Relaxed structures from a DFT study of interstitial H in amorphous In-Ga-Zn oxide (In:Ga:Zn = 10:1:1)

They can include metastable forms and reference structures, such as a clean host or a free molecule. Learned potentials proposed many of the starting structures, and made any amorphous part.

A periodic cell (Ga6HIn60O105Zn6, charge +1), relaxed in r2SCAN:
178
Lattice="13.3636 0 0 0 13.3636 0 0 0 13.3636" pbc="T T T"
O 0.406 1.857 0.026
In 6.341 10.002 0.132
In 4.246 3.321 0.183
O 3.429 8.145 0.237
In 10.633 3.63 0.331
O 0.913 6.121 0.578
In 8.147 6.425 0.614
O 2.246 13.041 0.842
O 11.074 1.623 0.942
O 4.297 5.512 0.901
O 1.437 9.912 0.902
In 7.588 3.284 1.056
O 12.489 4.19 1.09
O 6.686 8.159 1.243
O 4.549 10.652 1.231
Zn 8.266 12.602 1.176
O 2.539 3.094 1.373
O 10.046 9.756 1.433
In 2.683 6.746 1.581
In 12.931 9.394 1.571
O 7.888 1.175 1.728
O 7.375 10.999 1.738
O 5.622 2.866 1.814
O 4.654 0.054 1.901
In 12.911 2.224 1.982
O 7.116 5.134 1.952
O 10.082 12.747 2.027
In 2.708 1.173 2.297
O 9.524 3.404 2.323
O 12.265 7.626 2.253
In 2.852 10.021 2.386
Zn 5.174 4.68 2.595
In 13.056 5.727 2.58
O 8.857 7.1 2.639
In 8.257 9.163 2.556
In 9.814 1.315 2.817
Zn 5.511 7.889 2.81
In 6.137 1.046 2.877
O 12.561 10.969 2.852
O 3.648 8.135 3.011
In 5.572 11.284 2.968
In 10.528 11.049 3.083
O 0.794 1.106 3.219
O 1.643 6.333 3.344
O 0.422 3.848 3.434
Zn 10.696 7.491 3.355
O 11.607 2.156 3.791
O 5.589 6.192 3.842
O 6.458 9.379 3.823
O 3.614 11.366 3.83
O 11.379 5.761 3.926
In 7.683 5.908 3.887
O 1.459 9.358 3.867
O 6.676 12.591 4.035
O 4.067 3.793 4.071
O 9.883 9.153 4.079
In 10.504 3.954 4.214
O 3.392 1.068 4.336
In 2.2 4.564 4.32
In 0.222 10.767 4.603
O 6.071 1.64 4.837
O 9.111 1.211 4.891
In 0.135 2.286 4.894
In 2.555 7.888 4.918
Ga 3.029 12.723 4.915
O 8.523 4.355 4.962
O 10.256 11.622 5.06
Ga 4.454 2.46 5.298
O 1.254 12.349 5.419
O 3.123 5.974 5.739
In 7.611 2.618 5.832
In 5.213 5.731 5.903
O 6.998 6.963 5.947
In 6.288 9.002 5.882
Ga 9.611 13.082 5.908
O 12.394 9.837 5.965
In 6.234 12.76 6.029
O 1.318 3.736 6.09
In 10.264 9.69 6.103
O 11.301 3.759 6.205
O 4.135 8.801 6.242
O 5.806 3.736 6.322
O 0.917 7.391 6.254
H 8.764 5.104 6.392
O 4.07 12.519 6.429
O 13.338 1.393 6.792
O 8.304 9.135 6.847
Ga 12.87 8.312 6.882
O 8.152 12.564 6.921
O 3.637 2.256 6.974
O 11.143 7.578 7.037
O 6.057 10.776 7.015
O 10.782 0.017 7.321
In 11.2 2.002 7.26
O 9.021 5.414 7.309
In 1.642 5.672 7.332
In 11.289 5.511 7.404
In 0.673 12.689 7.378
O 6.18 0.909 7.533
O 8.822 2.359 7.523
In 3.903 10.568 7.513
In 1.602 2.524 7.868
In 8.066 7.21 7.905
O 5.101 5.723 7.987
O 1.829 10.864 8.096
In 4.214 0.499 8.19
O 13.174 5.128 8.249
O 10.322 10.398 8.151
In 8.056 10.809 8.157
In 4.728 3.67 8.278
O 2.078 0.437 8.498
O 13.053 8.788 8.644
In 7.935 0.747 8.74
O 2.638 4.274 8.737
O 2.388 6.966 8.874
In 8.657 3.876 8.996
In 4.508 7.377 9.037
O 6.497 7.958 9.018
O 11.652 2.264 9.239
O 4.126 12.043 9.245
O 12.998 12.539 9.16
In 10.978 12.13 9.279
O 10.629 4.875 9.377
In 1.59 8.894 9.396
O 3.787 9.334 9.372
In 11.148 8.856 9.467
O 8.963 12.413 9.526
O 6.429 3.441 9.557
O 4.153 2.02 9.711
O 9.21 7.991 9.665
O 0.807 2.535 9.918
O 7.014 10.549 9.94
In 12.575 4.102 10.03
O 8.09 5.602 9.978
In 2.082 12.005 10.022
Zn 13.089 0.882 10.173
O 8.81 2.155 10.24
O 6.692 0.208 10.366
In 2.373 5.534 10.552
In 5.014 10.751 10.637
Ga 10.534 1.999 10.733
O 11.726 7.238 10.799
In 7.411 8.529 10.823
O 4.464 6.101 10.89
In 9.891 6.237 10.892
O 1.044 10.365 10.91
O 11.04 10.447 10.948
In 2.542 1.967 11.044
In 6.388 5.011 10.994
O 11.317 0.363 11.116
In 5.82 1.861 11.067
O 1.394 0.189 11.318
O 1.688 7.745 11.34
In 7.86 12.02 11.318
O 0.424 5.122 11.433
O 11.266 3.393 11.702
O 5.495 8.981 11.804
Zn 12.763 10.718 11.835
O 3.331 11.292 11.852
O 2.766 3.867 11.989
O 6.899 6.652 12.225
In 13.25 7.107 12.217
O 8.237 9.85 12.283
O 4.167 1.319 12.427
O 6.105 3.466 12.446
In 2.353 9.505 12.444
O 5.986 11.811 12.411
O 9.653 7.22 12.75
In 4.949 7.095 12.783
In 10.215 9.259 12.762
O 9.019 12.807 12.798
O 12.386 9.016 12.942
Ga 0.848 0.062 13.117
O 8.821 4.459 13.143
O 12.795 12.215 13.13
In 10.978 13.213 13.211
In 1.013 3.989 13.29
In 4.184 12.628 13.352

A periodic cell (Ga6HIn60O105Zn6, charge +1), relaxed in HSE06:
178
Lattice="13.3636 0 0 0 13.3636 0 0 0 13.3636" pbc="T T T"
O 0.397 1.866 0.025
In 6.351 10.003 0.135
In 4.257 3.303 0.172
O 3.416 8.131 0.228
In 10.647 3.618 0.325
O 0.913 6.106 0.561
In 8.138 6.418 0.614
O 2.253 13.054 0.81
O 11.073 1.622 0.942
O 4.284 5.51 0.903
O 1.446 9.898 0.927
In 7.621 3.277 1.127
O 12.495 4.179 1.086
O 4.561 10.647 1.236
Zn 8.29 12.599 1.186
O 2.555 3.062 1.338
O 6.703 8.174 1.257
O 10.026 9.757 1.442
In 2.677 6.737 1.572
In 12.944 9.378 1.575
O 7.373 11.001 1.747
O 7.889 1.166 1.759
O 5.643 2.87 1.801
O 4.653 0.08 1.871
In 12.909 2.226 1.98
O 7.123 5.138 1.962
O 10.096 12.751 2.049
In 2.711 1.163 2.281
O 12.286 7.62 2.263
O 9.534 3.377 2.357
In 2.869 10.005 2.395
Zn 5.166 4.678 2.592
In 13.056 5.713 2.573
O 8.848 7.105 2.649
In 8.254 9.163 2.56
In 9.826 1.306 2.834
Zn 5.513 7.884 2.816
In 6.124 1.044 2.874
O 12.559 10.926 2.869
O 3.644 8.118 3.007
In 5.577 11.274 2.964
In 10.534 11.046 3.084
O 0.801 1.109 3.194
O 1.637 6.324 3.325
Zn 10.698 7.489 3.342
O 0.437 3.843 3.429
O 11.625 2.163 3.799
O 6.457 9.385 3.829
O 3.617 11.378 3.8
O 11.376 5.74 3.887
In 7.688 5.901 3.876
O 5.612 6.184 3.858
O 1.488 9.37 3.893
O 4.038 3.793 4.06
O 9.882 9.164 4.082
O 6.607 12.604 4.056
In 10.51 3.95 4.226
O 3.393 1.052 4.323
In 2.191 4.581 4.33
In 0.223 10.747 4.612
O 6.081 1.695 4.807
O 9.112 1.217 4.887
In 0.169 2.269 4.868
In 2.556 7.894 4.925
Ga 3.032 12.71 4.909
O 8.53 4.384 4.971
O 10.258 11.634 5.058
Ga 4.45 2.465 5.281
O 1.258 12.321 5.428
O 3.118 5.987 5.732
In 7.61 2.648 5.811
In 5.21 5.746 5.91
In 6.269 9.019 5.875
Ga 9.597 13.091 5.902
O 6.963 7.002 5.979
O 12.39 9.822 5.963
O 1.321 3.728 6.08
In 10.265 9.715 6.097
In 6.222 12.73 6.05
O 11.25 3.773 6.231
O 4.121 8.838 6.218
O 5.796 3.756 6.317
O 0.934 7.406 6.278
H 8.75 5.143 6.426
O 4.058 12.497 6.431
O 13.35 1.392 6.764
O 8.306 9.162 6.846
Ga 12.868 8.307 6.894
O 8.146 12.545 6.907
O 3.646 2.252 6.962
O 11.156 7.558 7.03
O 6.048 10.763 7.031
O 10.741 0.057 7.322
In 11.236 2.009 7.25
O 8.995 5.451 7.339
In 1.649 5.685 7.34
In 11.286 5.514 7.424
In 0.699 12.683 7.38
O 6.165 0.858 7.541
O 8.764 2.381 7.518
In 3.893 10.56 7.524
In 1.613 2.524 7.848
In 8.069 7.263 7.889
O 5.035 5.731 7.975
O 1.838 10.871 8.127
In 4.203 0.489 8.18
O 13.18 5.127 8.236
O 10.324 10.399 8.152
In 8.056 10.819 8.162
In 4.727 3.672 8.26
O 2.081 0.439 8.486
In 7.934 0.759 8.733
O 2.638 4.268 8.716
O 13.051 8.787 8.655
O 2.377 6.957 8.911
In 8.652 3.887 8.995
In 4.504 7.362 9.068
O 6.508 7.888 9.075
O 12.964 12.557 9.113
O 11.671 2.284 9.222
O 4.133 12.038 9.259
In 10.961 12.139 9.255
O 10.643 4.881 9.376
In 1.58 8.892 9.423
O 3.791 9.319 9.365
O 6.406 3.466 9.549
In 11.149 8.87 9.482
O 8.954 12.416 9.514
O 4.148 2.012 9.69
O 9.217 7.984 9.656
O 0.822 2.535 9.894
O 7.021 10.543 9.941
In 12.591 4.106 10.016
In 2.107 11.997 10.037
Zn 13.094 0.882 10.146
O 8.123 5.548 10.068
O 8.834 2.164 10.206
O 6.729 0.245 10.385
In 2.381 5.49 10.534
In 5.02 10.731 10.639
Ga 10.549 2.023 10.709
O 11.726 7.253 10.821
In 7.42 8.525 10.838
O 4.45 6.09 10.898
In 9.907 6.248 10.882
O 1.046 10.388 10.918
In 5.801 1.873 11.046
In 2.547 1.961 11.023
In 6.386 5.005 11.012
O 11.036 10.438 10.952
O 11.313 0.387 11.102
O 1.4 0.192 11.299
In 7.855 12.033 11.312
O 0.441 5.127 11.414
O 1.673 7.789 11.357
O 11.268 3.407 11.694
O 5.508 8.978 11.813
Zn 12.754 10.72 11.842
O 3.345 11.273 11.857
O 2.757 3.846 11.979
In 13.263 7.106 12.209
O 6.87 6.637 12.255
O 8.24 9.832 12.284
O 4.165 1.309 12.398
O 6.074 3.46 12.418
O 5.989 11.799 12.401
In 2.343 9.517 12.463
O 9.631 7.215 12.744
In 4.929 7.092 12.774
In 10.209 9.246 12.781
O 9.039 12.761 12.798
O 12.378 9.016 12.96
Ga 0.849 0.079 13.101
O 12.787 12.246 13.113
O 8.827 4.43 13.208
In 10.978 13.238 13.184
In 1.023 3.98 13.285
In 4.189 12.63 13.341

A periodic cell (Ga6In60O105Zn6), relaxed in r2SCAN:
177
Lattice="13.3636 0 0 0 13.3636 0 0 0 13.3636" pbc="T T T"
O 0.441 1.86 0.021
In 6.35 9.996 0.129
In 4.254 3.316 0.199
O 3.427 8.149 0.241
In 10.647 3.608 0.309
O 0.919 6.129 0.575
In 8.151 6.424 0.631
O 11.111 1.594 0.931
O 4.296 5.511 0.901
O 1.438 9.922 0.903
O 2.251 13.039 0.851
In 7.622 3.297 1.1
O 12.507 4.184 1.076
O 4.554 10.655 1.23
Zn 8.271 12.604 1.186
O 6.689 8.171 1.255
O 2.549 3.098 1.385
O 10.05 9.754 1.438
In 2.69 6.746 1.587
In 12.934 9.398 1.576
O 7.894 1.166 1.748
O 7.378 10.998 1.739
O 5.642 2.867 1.831
O 4.667 0.063 1.906
In 12.928 2.221 1.977
O 7.12 5.15 1.961
O 10.089 12.735 2.028
O 9.573 3.378 2.248
In 2.717 1.175 2.308
O 12.276 7.629 2.263
In 2.856 10.023 2.385
Zn 5.195 4.68 2.598
In 13.057 5.721 2.573
In 8.259 9.164 2.565
O 8.846 7.104 2.666
In 9.832 1.304 2.814
Zn 5.519 7.887 2.82
In 6.147 1.05 2.905
O 12.565 10.973 2.857
O 3.652 8.141 3.012
In 5.577 11.283 2.97
In 10.529 11.044 3.094
O 0.806 1.122 3.234
O 1.646 6.333 3.344
O 0.43 3.856 3.43
Zn 10.693 7.483 3.351
O 11.614 2.166 3.768
O 5.567 6.189 3.838
O 6.458 9.386 3.831
O 3.615 11.368 3.828
O 11.372 5.747 3.898
In 7.679 5.926 3.949
O 1.461 9.356 3.862
O 6.677 12.585 4.041
O 4.072 3.781 4.075
O 9.896 9.149 4.083
In 10.477 3.951 4.205
O 3.416 1.061 4.339
In 2.208 4.56 4.32
In 0.225 10.761 4.609
O 8.453 4.2 4.703
O 9.139 1.19 4.883
O 6.089 1.618 4.882
In 0.103 2.319 4.903
In 2.558 7.89 4.92
Ga 3.033 12.723 4.919
O 10.259 11.603 5.073
Ga 4.471 2.461 5.314
O 1.261 12.343 5.42
O 3.109 5.973 5.74
In 7.636 2.671 5.83
In 5.203 5.73 5.899
O 6.98 6.971 5.909
In 6.295 9.006 5.894
Ga 9.615 13.07 5.91
O 12.409 9.86 5.993
In 6.239 12.784 6.037
O 1.316 3.739 6.09
In 10.272 9.664 6.117
O 11.323 3.74 6.173
O 4.134 8.806 6.242
O 5.789 3.734 6.325
O 0.925 7.419 6.261
O 4.07 12.519 6.434
O 13.338 1.389 6.788
O 8.304 9.128 6.85
Ga 12.867 8.316 6.896
O 8.154 12.565 6.922
O 3.631 2.254 6.981
O 11.131 7.618 7.023
O 6.056 10.784 7.018
In 11.172 2.002 7.245
O 10.8 0.002 7.318
In 1.604 5.676 7.329
O 9.023 5.407 7.353
In 11.161 5.511 7.4
In 0.655 12.688 7.37
O 8.829 2.336 7.51
In 3.905 10.57 7.513
O 6.166 0.891 7.575
In 1.597 2.517 7.862
In 8.105 7.156 7.873
O 5.079 5.724 7.976
O 1.829 10.857 8.095
In 4.201 0.498 8.198
O 13.109 5.168 8.204
O 10.317 10.402 8.163
In 8.056 10.808 8.154
In 4.715 3.675 8.285
O 2.068 0.428 8.492
O 2.616 4.278 8.731
O 13.049 8.785 8.661
In 7.934 0.771 8.756
In 8.657 3.951 8.927
O 2.391 6.967 8.87
In 4.524 7.378 9.033
O 6.522 7.941 8.98
O 11.665 2.262 9.215
O 13.002 12.531 9.165
O 4.119 12.042 9.254
In 10.972 12.14 9.278
In 1.595 8.893 9.392
O 3.796 9.332 9.37
O 10.651 4.869 9.452
In 11.139 8.859 9.479
O 8.955 12.42 9.524
O 6.406 3.455 9.561
O 4.133 2.018 9.719
O 9.218 7.994 9.699
O 0.807 2.538 9.914
O 7.008 10.547 9.937
In 12.585 4.118 10.003
In 2.07 12.007 10.015
O 8.096 5.591 10.069
Zn 13.078 0.891 10.161
O 8.812 2.212 10.205
O 6.707 0.223 10.396
In 2.384 5.539 10.547
In 5.011 10.752 10.642
Ga 10.53 2.024 10.7
O 11.726 7.259 10.828
In 7.41 8.516 10.802
O 4.47 6.103 10.888
In 9.895 6.235 10.925
O 1.046 10.364 10.908
In 6.401 4.996 11.033
O 11.035 10.457 10.961
O 11.294 0.366 11.086
In 5.809 1.872 11.066
In 2.531 1.97 11.059
O 1.389 0.189 11.315
O 1.699 7.752 11.342
In 7.862 12.012 11.317
O 0.436 5.131 11.419
O 11.321 3.349 11.71
O 5.495 8.979 11.796
Zn 12.765 10.715 11.831
O 3.329 11.297 11.859
O 2.774 3.871 11.995
In 13.26 7.113 12.219
O 6.892 6.662 12.252
O 8.233 9.841 12.276
O 4.16 1.318 12.435
In 2.353 9.511 12.446
O 5.987 11.805 12.412
O 6.1 3.455 12.463
In 4.943 7.097 12.783
O 9.669 7.22 12.79
In 10.215 9.258 12.764
O 9.02 12.793 12.801
O 12.393 9.026 12.949
Ga 0.858 0.061 13.117
O 8.828 4.462 13.137
O 12.802 12.22 13.118
In 10.98 13.21 13.183
In 1.018 3.996 13.282
In 4.191 12.629 13.36

A periodic cell (Ga6In60O105Zn6), relaxed in HSE06:
177
Lattice="13.3636 0 0 0 13.3636 0 0 0 13.3636" pbc="T T T"
O 0.43 1.869 0.022
In 6.361 9.998 0.131
In 4.264 3.299 0.187
O 3.417 8.137 0.231
In 10.656 3.592 0.312
O 0.92 6.115 0.556
In 8.138 6.412 0.633
O 2.254 13.05 0.82
O 11.111 1.587 0.93
O 4.284 5.511 0.902
O 1.449 9.908 0.926
O 12.512 4.173 1.073
In 7.657 3.291 1.183
O 4.567 10.654 1.238
Zn 8.298 12.598 1.199
O 2.564 3.068 1.348
O 6.702 8.185 1.267
O 10.03 9.753 1.449
In 2.684 6.738 1.576
In 12.949 9.381 1.583
O 7.377 10.997 1.748
O 7.895 1.156 1.786
O 5.663 2.871 1.817
O 4.656 0.1 1.871
In 12.923 2.222 1.973
O 7.129 5.153 1.983
O 10.099 12.732 2.058
In 2.718 1.167 2.29
O 9.594 3.346 2.281
O 12.296 7.623 2.273
In 2.872 10.011 2.392
Zn 5.187 4.679 2.593
In 13.059 5.709 2.568
In 8.259 9.158 2.567
O 8.835 7.106 2.678
In 9.847 1.288 2.836
Zn 5.518 7.881 2.823
In 6.13 1.044 2.901
O 12.563 10.929 2.877
O 3.646 8.128 3.006
In 5.587 11.258 2.973
In 10.536 11.035 3.101
O 0.811 1.125 3.209
O 1.642 6.322 3.323
Zn 10.694 7.476 3.338
O 0.446 3.85 3.426
O 11.632 2.168 3.779
O 6.46 9.385 3.838
O 3.621 11.379 3.8
O 11.372 5.725 3.86
O 5.581 6.182 3.85
O 1.49 9.369 3.885
In 7.679 5.928 3.953
O 4.045 3.78 4.064
O 9.895 9.152 4.088
O 6.609 12.594 4.058
In 10.487 3.947 4.216
O 3.414 1.047 4.327
In 2.2 4.575 4.328
In 0.228 10.742 4.62
O 8.47 4.227 4.72
O 9.144 1.188 4.883
O 6.095 1.658 4.856
In 0.137 2.299 4.879
In 2.561 7.897 4.925
Ga 3.04 12.711 4.912
O 10.26 11.601 5.078
Ga 4.467 2.465 5.296
O 1.268 12.317 5.428
O 3.102 5.985 5.733
In 7.632 2.692 5.811
In 5.196 5.742 5.902
O 6.957 6.994 5.926
In 6.283 9.015 5.89
Ga 9.605 13.07 5.906
O 12.411 9.856 6
O 1.318 3.732 6.081
In 10.276 9.668 6.117
In 6.231 12.756 6.055
O 11.276 3.757 6.198
O 4.127 8.837 6.22
O 5.779 3.752 6.316
O 0.941 7.437 6.281
O 4.062 12.499 6.435
O 13.346 1.389 6.762
Ga 12.866 8.314 6.907
O 8.303 9.141 6.858
O 8.148 12.543 6.909
O 3.64 2.25 6.969
O 11.142 7.606 6.996
O 6.049 10.768 7.029
In 11.189 2.013 7.236
O 10.762 0.04 7.321
In 1.607 5.691 7.336
O 9.014 5.445 7.401
In 11.152 5.521 7.417
In 0.681 12.686 7.372
O 8.781 2.357 7.502
In 3.899 10.562 7.523
O 6.157 0.846 7.581
In 1.608 2.518 7.841
In 8.101 7.194 7.867
O 5.023 5.734 7.962
O 1.839 10.864 8.123
In 4.194 0.489 8.188
O 13.112 5.178 8.192
O 10.317 10.402 8.166
In 8.055 10.815 8.157
In 4.714 3.68 8.264
O 2.072 0.431 8.481
O 2.617 4.276 8.71
O 13.044 8.776 8.675
In 7.935 0.786 8.751
In 8.654 3.966 8.926
O 2.378 6.961 8.903
O 6.528 7.882 9.035
In 4.518 7.366 9.06
O 12.971 12.549 9.12
O 11.678 2.287 9.198
O 4.125 12.039 9.267
In 10.956 12.153 9.251
In 1.584 8.892 9.417
O 3.798 9.319 9.363
O 6.383 3.48 9.548
O 10.672 4.884 9.453
In 11.14 8.879 9.502
O 8.946 12.426 9.514
O 4.128 2.013 9.695
O 9.223 7.992 9.699
O 0.82 2.541 9.887
O 7.015 10.546 9.938
In 12.598 4.128 9.986
In 2.093 12.001 10.027
Zn 13.08 0.895 10.129
O 8.127 5.539 10.149
O 8.833 2.226 10.169
O 6.744 0.263 10.414
In 2.389 5.499 10.529
In 5.017 10.733 10.643
Ga 10.542 2.053 10.678
In 7.421 8.519 10.816
O 4.453 6.097 10.893
In 9.911 6.251 10.916
O 11.722 7.284 10.858
O 1.049 10.387 10.916
In 5.789 1.885 11.042
In 2.536 1.966 11.033
In 6.395 4.995 11.041
O 11.032 10.452 10.97
O 11.287 0.392 11.067
O 1.395 0.195 11.295
In 7.856 12.03 11.313
O 0.45 5.138 11.398
O 1.683 7.795 11.356
O 11.316 3.365 11.708
O 5.51 8.977 11.805
Zn 12.757 10.717 11.843
O 3.343 11.278 11.862
O 2.759 3.852 11.982
In 13.273 7.114 12.211
O 6.863 6.645 12.279
O 8.237 9.829 12.279
O 4.156 1.307 12.402
O 6.056 3.455 12.424
O 5.989 11.796 12.403
In 2.345 9.522 12.462
In 4.925 7.094 12.773
O 9.644 7.212 12.788
In 10.209 9.242 12.786
O 9.037 12.756 12.804
O 12.386 9.028 12.971
Ga 0.858 0.079 13.099
O 12.793 12.252 13.099
In 10.981 13.235 13.149
O 8.828 4.428 13.208
In 1.024 3.988 13.276
In 4.195 12.633 13.348

A periodic cell (Ga6HIn60O105Zn6, charge +1), relaxed in r2SCAN:
178
Lattice="13.3636 0 0 0 13.3636 0 0 0 13.3636" pbc="T T T"
O 0.43 1.87 0.044
In 6.37 9.985 0.132
In 4.252 3.329 0.194
O 3.421 8.148 0.25
In 10.641 3.614 0.32
O 0.917 6.116 0.58
In 8.148 6.429 0.645
O 2.289 13.018 0.794
O 4.296 5.502 0.898
O 1.44 9.937 0.905
O 11.108 1.603 0.954
In 7.595 3.298 1.059
O 12.505 4.188 1.108
O 4.572 10.635 1.232
Zn 8.288 12.582 1.188
O 6.715 8.167 1.274
O 2.551 3.064 1.396
O 10.083 9.756 1.458
In 2.693 6.73 1.587
In 12.941 9.416 1.601
O 7.902 1.16 1.726
O 7.395 10.983 1.747
O 5.633 2.855 1.827
O 4.712 0.042 1.88
In 12.913 2.239 2.01
O 7.121 5.145 1.964
O 10.108 12.73 2.039
In 2.813 1.141 2.226
O 9.535 3.376 2.236
O 12.311 7.644 2.319
In 2.869 10.008 2.377
Zn 5.209 4.681 2.594
In 13.08 5.714 2.552
In 8.282 9.158 2.587
O 8.871 7.086 2.693
In 9.815 1.296 2.809
Zn 5.517 7.896 2.822
H 0.447 13.236 2.777
O 0.754 0.776 2.947
In 6.177 1.043 2.897
O 12.62 11.03 2.886
O 3.644 8.118 3.011
In 5.584 11.279 2.969
In 10.564 11.042 3.108
O 1.64 6.257 3.335
O 0.506 3.688 3.443
Zn 10.719 7.458 3.377
O 11.598 2.205 3.758
O 5.553 6.195 3.838
O 6.462 9.382 3.84
O 3.596 11.394 3.802
O 11.421 5.689 3.897
O 1.469 9.328 3.854
In 7.652 5.947 3.958
O 6.688 12.579 4.039
O 4.108 3.783 4.08
In 10.359 3.976 4.148
O 9.927 9.133 4.092
O 3.331 1.088 4.295
In 2.248 4.529 4.335
O 8.389 4.198 4.724
In 0.248 10.703 4.66
O 9.13 1.197 4.888
O 6.056 1.594 4.877
In 2.578 7.889 4.933
Ga 3.007 12.74 4.904
O 10.222 11.585 5.073
In 13.105 2.802 5.187
Ga 4.451 2.445 5.305
O 1.231 12.356 5.404
O 3.122 5.983 5.74
In 7.595 2.644 5.851
In 5.207 5.721 5.904
O 6.979 6.966 5.916
In 6.291 9.008 5.903
Ga 9.604 13.06 5.904
O 12.395 9.862 6.027
In 6.234 12.777 6.034
O 11.331 3.704 6.147
O 1.3 3.88 6.148
In 10.26 9.652 6.128
O 4.131 8.823 6.237
O 5.778 3.72 6.341
O 0.931 7.442 6.268
O 4.061 12.543 6.408
O 13.299 1.494 6.824
Ga 12.859 8.311 6.914
O 8.295 9.124 6.857
O 8.147 12.579 6.936
O 3.596 2.27 6.963
O 11.125 7.608 7.005
O 6.048 10.794 7.019
In 11.067 1.98 7.323
In 0.616 12.756 7.342
O 10.813 13.333 7.299
O 9.03 5.39 7.357
In 11.149 5.527 7.442
In 1.609 5.721 7.355
O 8.829 2.337 7.52
In 3.89 10.586 7.504
O 6.164 0.914 7.56
In 1.592 2.543 7.886
In 8.101 7.146 7.883
O 5.08 5.728 7.983
O 1.813 10.87 8.081
In 4.19 0.509 8.178
O 13.09 5.165 8.208
O 10.31 10.392 8.177
In 8.055 10.808 8.156
In 4.708 3.682 8.29
O 2.054 0.448 8.473
O 13.041 8.754 8.682
In 7.916 0.76 8.767
O 2.613 4.293 8.751
O 2.393 6.985 8.887
In 8.637 3.952 8.952
In 4.527 7.387 9.036
O 6.523 7.952 8.978
O 11.645 2.273 9.247
O 4.111 12.055 9.237
O 12.998 12.557 9.15
In 10.977 12.123 9.292
In 1.592 8.914 9.393
O 3.796 9.342 9.36
O 10.635 4.867 9.478
In 11.136 8.863 9.507
O 8.963 12.428 9.531
O 6.405 3.458 9.568
O 4.134 2.023 9.706
O 9.219 7.988 9.705
O 0.798 2.553 9.934
O 7.016 10.551 9.939
In 12.575 4.126 10.023
In 2.056 12.016 9.99
O 8.081 5.611 10.063
Zn 13.072 0.902 10.171
O 8.805 2.207 10.213
O 6.697 0.213 10.4
In 2.384 5.554 10.564
In 5.016 10.753 10.622
Ga 10.518 2.023 10.735
In 7.414 8.519 10.802
O 4.468 6.108 10.893
O 11.712 7.261 10.854
O 1.042 10.379 10.911
In 6.395 5.005 11.04
In 9.879 6.237 10.951
O 11.051 10.467 10.975
O 11.301 0.371 11.106
In 5.811 1.873 11.063
In 2.538 1.977 11.052
O 1.389 0.201 11.301
O 1.697 7.761 11.349
In 7.875 12.011 11.323
O 0.432 5.14 11.429
O 11.325 3.348 11.734
O 5.501 8.981 11.796
O 3.34 11.29 11.836
Zn 12.775 10.724 11.861
O 2.77 3.874 12.005
In 13.26 7.126 12.225
O 6.89 6.662 12.264
O 8.247 9.84 12.278
O 4.165 1.326 12.429
In 2.357 9.521 12.447
O 6.004 11.792 12.41
O 6.111 3.455 12.469
In 4.939 7.106 12.78
O 9.672 7.223 12.815
In 10.223 9.258 12.782
O 9.034 12.791 12.807
O 12.399 9.032 12.975
Ga 0.871 0.08 13.102
O 8.832 4.472 13.128
O 12.817 12.234 13.146
In 10.99 13.217 13.197
In 1.002 3.984 13.267
In 4.222 12.611 13.324
